Relaxed structures: AgRhF4

One point defect at a time was put into AgRhF4: Rh vacancy; Ag-on-Rh antisite; F interstitial. The perfect cell has 24 atoms. Its lattice was held, and the atoms relaxed.

AgRhF4 (P21/c), relaxed in r2SCAN:
{"group": "P2_1/c", "cell": {"a": 6.085, "b": 4.975, "c": 5.222, "beta": 95.6}, "sites": [["Ag", "2a", 0, 0, 0], ["F", "4e", 0.1963, 0.1244, 0.4009], ["F", "4e", 0.3928, 0.6675, 0.3119], ["Rh", "2d", 0.5, 0, 0.5]]}

AgRhF4 (P21/c), relaxed in PBEsol:
{"group": "P2_1/c", "cell": {"a": 6.081, "b": 4.955, "c": 5.246, "beta": 97.18}, "sites": [["Ag", "2a", 0, 0, 0], ["F", "4e", 0.1957, 0.1284, 0.3933], ["F", "4e", 0.391, 0.6719, 0.3033], ["Rh", "2d", 0.5, 0, 0.5]]}

AgRhF4 (P21/c), relaxed in r2SCAN+D3(BJ)-ATM:
{"group": "P2_1/c", "cell": {"a": 6.061, "b": 4.966, "c": 5.191, "beta": 95.04}, "sites": [["Ag", "2a", 0, 0, 0], ["F", "4e", 0.1957, 0.1235, 0.4021], ["F", "4e", 0.3919, 0.6658, 0.315], ["Rh", "2d", 0.5, 0, 0.5]]}

A neutral Rh vacancy in AgRhF4 (P21/c), 24-atom cell, spin-polarized, relaxed in r2SCAN:
23
Lattice="-0.5845 4.9753 5.1889 -0.5845 -4.9753 5.1889 5.5001 0 5.2762" pbc="T T T"
Ag 0 0 0
F 0.354 0.671 1.909
Ag -0.292 -2.488 2.594
Ag -0.292 2.488 2.594
F 1.624 -0.95 4.435
F 0.882 1.737 4.386
F 0.764 -3.299 4.693
Rh 2.458 -2.488 5.233
Ag -0.584 0 5.189
Rh 2.458 2.488 5.233
F 2.983 0.839 6.225
F 1.236 3.171 6.547
F 1.715 -1.747 6.937
F 0.425 0.62 7.163
Rh 2.166 0 7.827
F 3.906 -0.62 8.491
F 2.616 1.747 8.718
F 3.095 -3.171 9.107
F 1.349 -0.839 9.43
F 3.567 3.299 10.961
F 2.708 0.95 11.219
F 3.449 -1.737 11.268
F 3.977 -0.671 13.745

A neutral Rh vacancy in AgRhF4 (P21/c), 24-atom cell, spin-polarized, relaxed in PBEsol (doubtful):
23
Lattice="-0.6571 4.9552 5.2046 -0.6571 -4.9552 5.2046 5.4234 0 5.2065" pbc="T T T"
Ag 0 0 0
F 0.322 0.706 1.864
Ag -0.329 -2.478 2.602
Ag -0.329 2.478 2.602
F 1.545 -0.966 4.379
F 0.811 1.686 4.39
F 0.699 -3.294 4.647
Rh 2.383 -2.478 5.206
Ag -0.657 0 5.205
Rh 2.383 2.478 5.206
F 2.89 0.866 6.238
F 1.144 3.182 6.498
F 1.637 -1.728 6.887
F 0.308 0.615 7.166
Rh 2.055 0 7.808
F 3.802 -0.615 8.449
F 2.472 1.728 8.729
F 2.965 -3.182 9.118
F 1.219 -0.866 9.378
F 3.41 3.294 10.969
F 3.298 -1.686 11.226
F 2.564 0.966 11.237
F 3.787 -0.706 13.751

A neutral Rh vacancy in AgRhF4 (P21/c), 24-atom cell, spin-polarized, relaxed in r2SCAN+D3(BJ)-ATM:
23
Lattice="-0.5559 4.9664 5.1607 -0.5559 -4.9664 5.1607 5.5041 0 5.2782" pbc="T T T"
Ag 0 0 0
F 0.383 0.668 1.906
Ag -0.278 -2.483 2.58
Ag -0.278 2.483 2.58
F 1.646 -0.935 4.432
F 0.889 1.746 4.378
F 0.777 -3.282 4.671
Rh 2.474 -2.483 5.219
Ag -0.556 0 5.161
Rh 2.474 2.483 5.219
F 3.01 0.829 6.193
F 1.262 3.162 6.548
F 1.735 -1.75 6.926
F 0.457 0.614 7.133
Rh 2.196 0 7.8
F 3.935 -0.614 8.466
F 2.658 1.75 8.674
F 3.13 -3.162 9.051
F 1.382 -0.829 9.407
F 3.615 3.282 10.929
F 3.504 -1.746 11.222
F 2.746 0.935 11.167
F 4.01 -0.668 13.694

A neutral Ag-on-Rh antisite in AgRhF4 (P21/c), 24-atom cell, spin-polarized, relaxed in r2SCAN:
24
Lattice="-0.5845 4.9753 5.1889 -0.5845 -4.9753 5.1889 5.5001 0 5.2762" pbc="T T T"
Ag 0 0 0
F 0.788 0.697 1.903
Ag -0.292 -2.488 2.594
Ag 2.75 0 2.638
Ag -0.292 2.488 2.594
F 1.736 -0.886 4.377
F 0.85 1.708 4.428
F 0.714 -3.193 4.649
Rh 2.458 -2.488 5.233
Ag -0.584 0 5.189
Rh 2.458 2.488 5.233
F 2.992 0.834 6.215
F 1.242 3.139 6.627
F 1.715 -1.74 6.926
F 0.355 0.516 7.248
Rh 2.166 0 7.827
F 3.976 -0.516 8.406
F 2.616 1.74 8.728
F 3.089 -3.139 9.027
F 1.339 -0.834 9.439
F 3.617 3.193 11.005
F 3.481 -1.708 11.226
F 2.595 0.886 11.277
F 3.544 -0.697 13.751

A neutral Ag-on-Rh antisite in AgRhF4 (P21/c), 24-atom cell, spin-polarized, relaxed in PBEsol (doubtful):
24
Lattice="-0.6571 4.9552 5.2046 -0.6571 -4.9552 5.2046 5.4234 0 5.2065" pbc="T T T"
Ag 0 0 0
F 0.688 0.74 1.891
Ag -0.329 -2.478 2.602
Ag 2.712 0 2.603
Ag -0.329 2.478 2.602
F 1.646 -0.901 4.345
F 0.766 1.689 4.454
F 0.664 -3.204 4.603
Rh 2.383 -2.478 5.206
Ag -0.657 0 5.205
Rh 2.383 2.478 5.206
F 2.905 0.859 6.229
F 1.208 3.184 6.595
F 1.611 -1.713 6.87
F 0.268 0.571 7.218
Rh 2.055 0 7.808
F 3.841 -0.571 8.398
F 2.499 1.713 8.746
F 2.901 -3.184 9.021
F 1.204 -0.859 9.387
F 3.445 3.204 11.012
F 3.343 -1.689 11.161
F 2.463 0.901 11.271
F 3.421 -0.74 13.724

A neutral Ag-on-Rh antisite in AgRhF4 (P21/c), 24-atom cell, spin-polarized, relaxed in r2SCAN+D3(BJ)-ATM:
24
Lattice="-0.5559 4.9664 5.1607 -0.5559 -4.9664 5.1607 5.5041 0 5.2782" pbc="T T T"
Ag 0 0 0
F 0.798 0.688 1.902
Ag -0.278 -2.483 2.58
Ag 2.752 0 2.639
Ag -0.278 2.483 2.58
F 1.745 -0.876 4.381
F 0.866 1.711 4.413
F 0.729 -3.18 4.635
Rh 2.474 -2.483 5.219
Ag -0.556 0 5.161
Rh 2.474 2.483 5.219
F 3.018 0.822 6.182
F 1.262 3.123 6.622
F 1.739 -1.746 6.919
F 0.385 0.507 7.221
Rh 2.196 0 7.8
F 4.007 -0.507 8.379
F 2.653 1.746 8.68
F 3.13 -3.123 8.978
F 1.374 -0.822 9.418
F 3.664 3.18 10.965
F 3.527 -1.711 11.187
F 2.647 0.876 11.218
F 3.594 -0.688 13.698
